Relaxed structures from a DFT study of P substituting for Al at the Σ3 (112)[1-10] symmetric tilt grain boundary in CsCl-type RhAl

They can include metastable forms and reference structures, such as a clean host or a free molecule. Learned potentials proposed many of the starting structures, and made any amorphous part.

A slab (Al95PRh96), relaxed in r2SCAN with the first 24 atoms held:
192
Lattice="8.4246 5.159 0 -8.4246 5.159 0 0 0 41.01" pbc="T T F"
Rh -4.213 4.344 18.525
Rh 0 4.344 18.525
Rh 4.213 4.344 18.525
Rh 0 9.503 18.525
Al 0 1.785 18.557
Al -4.212 6.944 18.557
Al 0 6.944 18.557
Al 4.212 6.944 18.557
Rh -2.107 2.648 19.896
Rh 2.106 2.648 19.896
Al -6.319 5.22 19.896
Al -2.106 5.22 19.896
Al 2.106 5.22 19.896
Al 6.318 5.22 19.896
Rh -2.106 7.807 19.896
Rh 2.106 7.807 19.896
Al 0 1.784 21.236
Al -4.212 6.943 21.236
Al 0 6.943 21.236
Al 4.212 6.943 21.236
Rh -4.213 4.344 21.27
Rh 0 4.344 21.27
Rh 4.213 4.344 21.27
Rh 0 9.503 21.27
Al -4.219 3.427 6.515
Al -0.007 3.427 6.515
Al 4.205 3.427 6.515
Al -0.007 8.586 6.515
Rh -0.007 0.838 6.59
Rh -4.22 5.997 6.59
Rh -0.007 5.997 6.59
Rh 4.205 5.997 6.59
Al -2.114 1.679 7.528
Al 2.098 1.679 7.528
Al -2.114 6.838 7.528
Al 2.098 6.838 7.528
Rh -6.326 4.235 7.654
Rh -2.113 4.235 7.654
Rh 2.099 4.235 7.654
Rh 6.311 4.235 7.654
Rh -0.009 2.573 8.917
Al -4.221 5.158 8.86
Al -0.009 5.158 8.86
Al 4.204 5.158 8.86
Al 8.416 5.158 8.86
Rh -4.221 7.732 8.917
Rh -0.009 7.732 8.917
Rh 4.203 7.732 8.917
Al -2.115 3.444 10.04
Al 2.097 3.444 10.04
Al -2.115 8.603 10.04
Al 2.098 8.603 10.04
Rh -6.327 6.027 10.103
Rh -2.115 6.027 10.103
Rh 2.098 6.027 10.103
Rh 6.31 6.027 10.103
Al -0.007 1.726 11.296
Rh -4.22 4.305 11.306
Rh -0.008 4.305 11.306
Rh 4.204 4.305 11.306
Al -4.22 6.885 11.296
Al -0.008 6.885 11.296
Al 4.205 6.885 11.296
Rh -0.008 9.464 11.306
Rh -2.113 2.603 12.523
Rh 2.099 2.603 12.523
Al -6.325 5.175 12.502
Al -2.113 5.175 12.502
Al 2.1 5.175 12.502
Al 6.312 5.175 12.502
Rh -2.113 7.762 12.523
Rh 2.099 7.762 12.523
Rh -0.005 0.877 13.722
Al -4.218 3.464 13.722
Al -0.006 3.464 13.722
Al 4.207 3.464 13.722
Rh -4.218 6.036 13.722
Rh -0.005 6.036 13.722
Rh 4.207 6.036 13.722
Al -0.005 8.623 13.722
Al -2.11 1.745 14.948
Al 2.102 1.745 14.948
Rh -6.323 4.331 14.946
Rh -2.11 4.331 14.946
Rh 2.102 4.331 14.946
Rh 6.314 4.331 14.946
Al -2.11 6.904 14.948
Al 2.102 6.904 14.948
Rh -4.215 2.608 16.124
Rh -0.003 2.608 16.124
Rh 4.21 2.608 16.123
Rh -0.003 7.767 16.124
Al -0.003 0.035 16.169
Al -4.215 5.194 16.169
Al -0.003 5.194 16.169
Al 4.209 5.194 16.169
Al -2.108 3.477 17.414
Al 2.105 3.477 17.414
Rh -6.32 6.07 17.387
Rh -2.107 6.07 17.388
Rh 2.104 6.069 17.387
Rh 6.317 6.069 17.387
Al -2.107 8.636 17.414
Al 2.105 8.636 17.414
Al -2.107 3.475 22.377
Al 2.105 3.475 22.377
Rh -6.32 6.068 22.407
Rh -2.108 6.068 22.407
Rh 2.105 6.068 22.406
Rh 6.317 6.068 22.406
Al -2.107 8.634 22.377
Al 2.105 8.634 22.377
Al -0.003 0.032 23.625
Al -4.215 5.191 23.626
Al -0.003 5.191 23.625
Al 4.209 5.192 23.625
Rh -4.215 2.607 23.67
Rh -0.003 2.606 23.671
Rh 4.21 2.606 23.672
Rh -0.002 7.765 23.671
Al -2.111 1.74 24.84
Al 2.102 1.74 24.841
Rh 2.102 4.323 24.85
Rh 6.314 4.324 24.849
Al -2.11 6.899 24.841
Al 2.102 6.898 24.84
Rh -6.323 4.324 24.852
Rh -2.11 4.324 24.852
Rh -0.006 0.876 26.07
Al -4.218 3.46 26.074
Al -0.004 3.46 26.075
Al 4.207 3.46 26.074
Rh -4.218 6.034 26.075
Rh -0.005 6.035 26.07
Rh 4.207 6.036 26.068
Al -0.006 8.619 26.075
Rh -2.113 2.591 27.279
Rh 2.1 2.59 27.279
Al -6.325 5.17 27.28
Al -2.113 5.17 27.28
Al 2.099 5.171 27.28
Al 6.312 5.171 27.28
Rh -2.114 7.749 27.279
Rh 2.1 7.75 27.279
Al -0.009 1.726 28.51
Rh -4.22 4.307 28.494
Rh -0.006 4.311 28.488
Rh 4.204 4.319 28.48
Al -4.22 6.889 28.52
Al -0.007 6.885 28.509
Al 4.204 6.886 28.513
Rh -0.01 9.47 28.488
Al -2.116 3.433 29.714
Al 2.096 3.437 29.713
Rh -6.334 6.008 29.694
Rh -2.108 6.008 29.694
Rh 2.099 6.019 29.7
Rh 6.307 6.019 29.7
Al -2.114 8.596 29.713
Al 2.098 8.592 29.714
Rh -0.015 2.577 30.906
Rh 4.202 2.573 30.874
Rh -0.007 7.736 30.905
Rh 4.202 7.725 30.934
Al 4.202 5.137 30.963
Al -4.222 5.152 30.967
Al -0.002 5.154 30.977
Al 8.407 5.154 30.976
Al 2.112 1.716 32.113
Rh -6.333 4.282 32.088
Rh -2.114 4.282 32.087
Rh 2.075 4.291 32.085
Rh 6.328 4.292 32.084
Al -2.133 6.875 32.113
Al -2.118 1.704 32.156
Al 2.097 6.862 32.156
Rh -4.223 5.943 33.338
Rh 0.04 0.824 33.362
Rh 4.203 5.807 33.376
Rh -0.06 5.983 33.362
Al -4.223 3.392 33.476
Al 0.017 3.392 33.505
Al -0.037 8.551 33.503
P 4.204 3.694 34.303
Rh -2.113 2.56 34.412
Rh 2.256 2.595 34.383
Rh 2.092 7.72 34.412
Rh -2.275 7.754 34.383
Al -6.329 5.142 34.474
Al -2.117 5.141 34.472
Al 2.003 5.183 34.513
Al 6.402 5.184 34.515
